Relaxed surfaces of Zr2CO (R-3m)

Miller indices refer to the conventional cell with roughly a = 3.3 Å, c = 16.1 Å. A slab's termination, or an adsorbate's site, needn't be the most stable one. Unless it was free, the lattice is the bulk crystal's, which may come from another functional.

A (0001) slab with H added as an adsorbate (C8HO8Zr16), relaxed in RPBE with the first 18 atoms held:
33
Lattice="3.306 5.7261 0 -3.306 5.7261 0 0 0 25.9826" pbc="T T F"
O 0 0.066 6.57
O 0 5.793 6.57
Zr -1.653 4.833 7.598
Zr 1.653 4.833 7.598
Zr 0 1.831 7.72
Zr 0 7.557 7.72
C 0 3.83 8.983
C -1.653 6.668 9.02
C 1.653 6.668 9.02
C 0 9.556 8.983
Zr -1.653 2.892 10.245
Zr 1.653 2.892 10.245
Zr 0 5.701 10.278
Zr 0 11.427 10.278
O 0 1.941 11.738
O -1.653 4.74 11.744
O 1.653 4.74 11.744
O 0 7.667 11.738
Zr 0 3.801 13.237
Zr -1.643 6.698 13.199
Zr 1.643 6.698 13.199
Zr 0 9.515 13.224
C 0 0.004 14.463
C 0 5.74 14.459
C -1.645 8.577 14.488
C 1.645 8.577 14.488
Zr -1.655 4.84 15.756
Zr 1.655 4.84 15.756
Zr 0 7.579 15.848
Zr 0 1.826 15.863
H 0 9.558 16.786
O -1.679 6.636 16.897
O 1.678 6.636 16.897

A (0001) slab with H added as an adsorbate (C8HO8Zr16), relaxed in RPBE with the first 18 atoms held:
33
Lattice="3.306 5.7261 0 -3.306 5.7261 0 0 0 25.9826" pbc="T T F"
O 0 0.066 6.57
O 0 5.793 6.57
Zr -1.653 4.833 7.598
Zr 1.653 4.833 7.598
Zr 0 1.831 7.72
Zr 0 7.557 7.72
C 0 3.83 8.983
C -1.653 6.668 9.02
C 1.653 6.668 9.02
C 0 9.556 8.983
Zr -1.653 2.892 10.245
Zr 1.653 2.892 10.245
Zr 0 5.701 10.278
Zr 0 11.427 10.278
O 0 1.941 11.738
O -1.653 4.74 11.744
O 1.653 4.74 11.744
O 0 7.667 11.738
Zr -0.011 3.781 13.24
Zr -1.653 6.694 13.192
Zr 1.653 6.704 13.197
Zr 0.011 9.507 13.24
C -1.653 8.552 14.403
C 0.006 0.022 14.46
C -0.006 5.748 14.46
C 1.653 8.557 14.503
Zr -1.653 4.848 15.754
Zr 1.653 4.849 15.765
Zr 0.02 1.885 15.88
Zr -0.02 7.612 15.88
H 1.653 3.202 16.92
O -1.653 6.522 16.916
O 1.653 6.617 16.878
